Relaxed surfaces of Mo2Te3Se (Cmce)

Miller indices refer to the conventional cell with roughly a = 6.9 Å, b = 12.0 Å, c = 14.0 Å. A slab's termination, or an adsorbate's site, needn't be the most stable one. Unless it was free, the lattice is the bulk crystal's, which may come from another functional.

A (001) slab (8 Mo, 4 Se and 12 Te atoms), relaxed in r2SCAN+rVV10:
24
Lattice="6.9529 0 0 3.4764 6.0236 0 0 0 25.3261" pbc="T T F"
Te 1.743 0.985 7.339
Te 5.21 0.985 7.339
Te 3.476 4.005 7.284
Se 6.953 4.012 7.563
Mo 3.476 2.03 9.146
Mo 6.953 2.031 9.135
Mo 5.215 4.971 9.145
Mo 8.691 4.971 9.145
Se 3.476 4.01 10.731
Te 1.73 0.989 10.946
Te 5.223 0.989 10.946
Te 6.953 3.999 11.007
Te 3.476 2.025 14.319
Te 5.206 5.035 14.381
Te 8.699 5.035 14.381
Se 6.953 2.014 14.595
Mo 1.738 1.053 16.181
Mo 5.215 1.053 16.181
Mo 3.476 3.993 16.191
Mo 6.953 3.993 16.18
Se 3.476 2.011 17.763
Te 6.953 2.018 18.042
Te 5.219 5.039 17.987
Te 8.686 5.039 17.987
